Relaxed point defects in PdGe64 (R-3m)

Each is one defect in a periodic cell, named by the atoms that it adds and removes. Nearby atoms may have rearranged, and its site needn't be the most stable one. Unless it was free, the lattice is the bulk crystal's, which may come from another functional.

One interstitial O atom (Ge64OPd, charge -2), loosely relaxed in r2SCAN:
66
Lattice="8.0602 4.6536 6.5719 -8.0602 4.6536 6.5719 0 -9.3071 6.5719" pbc="T T T"
Ge -0.001 -2.308 2.88
Ge -2.045 1.182 2.856
Ge 2.051 1.16 2.867
Ge -0.008 0.051 3.641
Ge -2.097 -3.499 6.114
Ge 2.131 -3.516 6.08
Ge -0.011 0.125 6.081
Ge -3.936 -0.071 6.22
Ge 3.879 -0.11 6.246
Ge -5.909 3.441 6.183
Ge -2.021 3.525 6.169
Ge 2.04 3.511 6.173
Ge 5.902 3.47 6.185
Ge 0.026 -6.684 6.283
Ge -1.822 -1.244 7.04
Ge 3.968 2.238 7.012
Ge -3.954 2.261 7.016
Ge -0.001 2.395 6.965
Ge 1.712 -1.304 7.08
Ge 0.018 -4.133 7.159
O 0.036 -2.252 7.675
Ge -4.02 -4.636 9.437
Ge 4.01 -4.634 9.428
Ge -6.068 -1.176 9.423
Ge 6.073 -1.174 9.433
Ge 0 2.333 9.441
Ge 0.004 -4.639 9.549
Ge -2.013 -1.153 9.488
Ge 2.032 -1.126 9.503
Ge -4.01 2.339 9.467
Ge 4.029 2.35 9.462
Ge -2.051 5.806 9.452
Ge 2.037 5.798 9.452
Ge -6.032 1.148 10.22
Ge 6.033 1.152 10.243
Ge -2.021 -5.813 10.281
Ge 2.019 -5.832 10.285
Ge -4.043 -2.309 10.259
Ge 0.01 -2.295 10.316
Ge 4.041 -2.302 10.264
Ge -2.011 1.164 10.299
Ge 2.02 1.19 10.299
Ge -4.042 4.643 10.344
Ge -0.013 4.667 10.26
Ge 4.042 4.66 10.323
Ge -4.008 -2.331 12.717
Ge 4.011 -2.306 12.72
Ge -0.023 4.657 12.724
Ge 0.013 -2.309 12.78
Ge -1.97 1.176 12.761
Ge 1.99 1.199 12.757
Ge -3.98 -0.015 13.531
Ge 3.989 0.009 13.546
Ge -2.052 3.505 13.546
Ge 2.017 3.531 13.539
Ge -6.005 -3.456 13.57
Ge -2.013 -3.473 13.566
Ge 2.027 -3.482 13.567
Ge 6.014 -3.424 13.556
Ge 0.014 0.007 13.621
Ge -0.013 6.98 13.557
Ge 0 0.014 16.098
Ge -2.068 -1.177 16.853
Ge 2.052 -1.187 16.854
Ge -0.001 2.356 16.938
Pd -0.002 0.111 19.098

One interstitial O atom (Ge64OPd), loosely relaxed in r2SCAN:
66
Lattice="8.0602 4.6536 6.5719 -8.0602 4.6536 6.5719 0 -9.3071 6.5719" pbc="T T T"
Pd -0.033 0.021 0.486
O -0.677 0.804 2.678
Ge -2.379 1.425 2.652
Ge 0.078 -2.453 2.891
Ge 2.276 1.156 2.902
Ge 0.413 -0.183 3.766
Ge -0.005 -6.907 6.133
Ge -5.998 3.493 6.133
Ge 5.979 3.489 6.118
Ge -2.021 -3.483 6.156
Ge 2.023 -3.494 6.167
Ge -4.02 0.019 6.157
Ge 0.001 0.019 6.156
Ge 4.064 0.002 6.165
Ge -2.033 3.505 6.156
Ge 2.024 3.502 6.154
Ge 2.015 -1.151 6.934
Ge -0.004 2.352 6.944
Ge -0.009 -4.627 6.999
Ge -2.014 -1.16 6.962
Ge -4.024 2.331 7.004
Ge 4.016 2.324 6.989
Ge 4.035 -4.655 9.42
Ge -4.071 -4.592 9.412
Ge -6.034 -1.167 9.413
Ge -1.986 -1.173 9.425
Ge 6.067 -1.159 9.428
Ge 1.997 -1.131 9.377
Ge 0.016 2.342 9.408
Ge 4.06 2.332 9.443
Ge -1.927 5.843 9.412
Ge 2.037 5.832 9.423
Ge 0.009 -4.687 9.455
Ge -3.985 2.316 9.464
Ge 3.996 -2.297 10.133
Ge -4.033 -2.294 10.223
Ge 0.023 -2.343 10.248
Ge 2.024 1.182 10.24
Ge 0.047 4.668 10.213
Ge 2.045 -5.841 10.274
Ge -2.085 -5.716 10.272
Ge -5.981 1.105 10.288
Ge -1.973 1.147 10.259
Ge 6.062 1.155 10.274
Ge -3.848 4.639 10.288
Ge 4.01 4.649 10.272
Ge 3.875 -2.219 12.554
Ge -3.982 -2.286 12.677
Ge -0.003 -2.317 12.714
Ge -2.001 1.162 12.725
Ge 1.997 1.198 12.705
Ge 0.001 4.62 12.668
Ge 5.822 -3.36 13.362
Ge -2.007 -3.479 13.532
Ge 1.998 -3.481 13.531
Ge -4.021 0.012 13.541
Ge 3.999 0.044 13.518
Ge -2.001 3.484 13.546
Ge 2.019 3.512 13.526
Ge -5.928 -3.43 13.577
Ge 0.004 0.004 13.554
Ge 0.004 6.879 13.569
Ge 0.008 0.01 16.022
Ge -2.011 -1.156 16.818
Ge 2.021 -1.159 16.829
Ge 0.013 2.341 16.831

One interstitial O atom (Ge64OPd, charge -1, atomic moments summing to 0.7 μB), loosely relaxed in r2SCAN:
66
Lattice="8.0602 4.6536 6.5719 -8.0602 4.6536 6.5719 0 -9.3071 6.5719" pbc="T T T"
Ge 0.002 -2.319 2.908
Ge -2.045 1.187 2.862
Ge 2.047 1.171 2.879
Ge -0.008 0.052 3.639
Ge -2.128 -3.517 6.102
Ge 2.148 -3.512 6.091
Ge 0.001 0.146 6.076
Ge 0.003 -6.714 6.249
Ge -3.948 -0.051 6.215
Ge 3.888 -0.084 6.246
Ge -5.932 3.384 6.156
Ge 5.932 3.427 6.163
Ge -2.006 3.533 6.162
Ge 2.035 3.522 6.168
Ge -3.933 2.291 7.036
Ge 3.966 2.267 7.021
Ge 0.006 2.404 6.97
Ge 0.021 -4.124 7.146
Ge 1.729 -1.287 7.064
Ge -1.783 -1.248 7.05
O 0.003 -2.25 7.593
Ge -4.018 -4.639 9.435
Ge 4.013 -4.638 9.43
Ge -6.06 -1.167 9.421
Ge 6.062 -1.169 9.422
Ge -0.002 2.331 9.44
Ge -2.049 5.802 9.446
Ge 2.03 5.797 9.443
Ge 0.004 -4.632 9.541
Ge -2.017 -1.147 9.491
Ge 2.018 -1.134 9.492
Ge -4.01 2.35 9.483
Ge 4.022 2.358 9.467
Ge -6.022 1.15 10.236
Ge 6.022 1.153 10.239
Ge -2.019 -5.806 10.278
Ge 2.017 -5.818 10.287
Ge -4.042 -2.31 10.252
Ge 0.002 -2.288 10.335
Ge 4.035 -2.303 10.252
Ge -2.01 1.169 10.304
Ge 2.016 1.185 10.291
Ge -4.039 4.657 10.349
Ge -0.011 4.666 10.254
Ge 4.037 4.669 10.322
Ge -4.007 -2.327 12.706
Ge 3.999 -2.324 12.704
Ge 1.986 1.186 12.749
Ge -0.026 4.626 12.712
Ge 0.003 -2.296 12.789
Ge -1.974 1.177 12.76
Ge -3.972 -0.021 13.539
Ge 3.979 -0.009 13.548
Ge -2.059 3.504 13.541
Ge 2.029 3.522 13.538
Ge -2.018 -3.472 13.564
Ge 2.014 -3.479 13.565
Ge -6.012 -3.418 13.587
Ge 6.024 -3.393 13.564
Ge 0.009 0.02 13.631
Ge 0.01 6.921 13.593
Ge 0 0.011 16.108
Ge -2.059 -1.18 16.843
Ge 2.055 -1.192 16.842
Ge -0.003 2.371 16.913
Pd 0.018 0.047 19.246
